Relaxed structures: In0.5Ga0.5As/Al0.25Ga0.75As0.4375Sb0.5625 on InP(001)

Each layer is strained to the substrate's lattice, and an alloy is one quasirandom cell.

A superlattice of the two layers (Al6As35Ga30In12Sb13), relaxed in r2SCAN:
96
Lattice="8.3226 0 0 0 8.3226 0 0 0 35.3812" pbc="T T T"
Ga 4.174 4.089 0.596
Ga 8.307 4.174 0.642
Ga 4.208 0.064 0.652
In 8.282 8.317 0.764
As 2.092 4.142 1.953
As 6.225 4.222 2.029
As 2.219 0.025 2.09
As 6.104 8.255 2.212
In 2.126 2.128 3.627
In 6.207 2.134 3.641
In 2.14 6.201 3.577
Ga 6.181 6.186 3.555
As 8.211 6.235 4.953
As 0.009 2.079 5.138
As 4.275 6.129 5.116
As 4.163 2.199 5.261
In 8.288 4.214 6.625
In 4.2 8.284 6.64
In 8.277 8.263 6.626
Ga 4.204 4.209 6.652
As 2.185 4.277 8.044
As 6.143 4.173 8.162
As 2.075 8.212 8.158
As 6.241 0.005 8.277
In 2.115 2.121 9.557
Ga 6.203 2.125 9.584
Ga 2.12 6.204 9.555
Ga 6.21 6.214 9.573
As 0.006 6.133 10.864
As 8.22 2.203 10.973
As 4.162 6.237 10.983
As 4.262 2.086 11.095
Ga 4.194 4.202 12.414
Ga 8.283 4.209 12.388
Ga 4.194 8.282 12.404
In 8.301 8.293 12.355
As 2.071 4.172 13.706
As 6.245 4.282 13.83
As 2.171 8.321 13.784
As 6.162 8.206 13.867
In 2.099 2.109 15.316
In 6.222 2.083 15.286
In 2.082 6.222 15.336
Ga 6.232 6.247 15.343
As 4.259 6.24 16.82
As 8.218 6.253 16.823
As 4.177 2.087 16.898
As 8.305 2.071 16.855
Ga 8.296 0.008 18.224
Ga 4.249 4.187 18.199
Ga 8.22 4.156 18.181
Ga 4.188 8.306 18.218
As 2.086 0.005 19.582
As 6.237 0.012 19.624
As 6.235 4.141 19.642
Sb 2.074 4.171 19.664
Al 6.168 2.065 21.036
Ga 6.253 6.245 20.96
Al 2.169 1.944 21.118
Ga 2.061 6.381 21.067
As 4.196 2.014 22.53
Sb 4.192 6.267 22.542
Sb 8.301 2.038 22.609
Sb 8.283 6.283 22.613
Al 4.162 4.033 23.944
Ga 4.257 0.067 24.076
Ga 0.005 4.158 24.133
Ga 8.199 0.003 24.245
Sb 2.122 0.011 25.627
As 6.17 0.019 25.629
Sb 2.144 4.146 25.63
Sb 6.185 4.15 25.622
Ga 6.151 1.977 27.111
Ga 6.133 6.353 27.093
Al 2.2 2.074 27.238
Ga 2.197 6.247 27.198
As 4.214 2.043 28.629
Sb 8.286 2.043 28.632
As 4.201 6.281 28.619
Sb 8.292 6.276 28.634
Ga 4.262 4.166 29.938
Ga 8.189 4.146 30.148
Ga 4.174 8.32 30.07
Ga 8.318 0.014 30.255
As 2.139 0.03 31.545
As 6.187 0.011 31.545
Sb 2.137 4.133 31.484
As 6.151 4.14 31.516
Al 6.1 2.08 32.948
Ga 6.19 6.231 32.857
Ga 2.123 6.322 32.917
Al 2.232 1.992 33.059
Sb 8.292 2.13 34.416
Sb 8.304 6.201 34.386
As 4.206 2.055 34.546
Sb 4.174 6.26 34.501
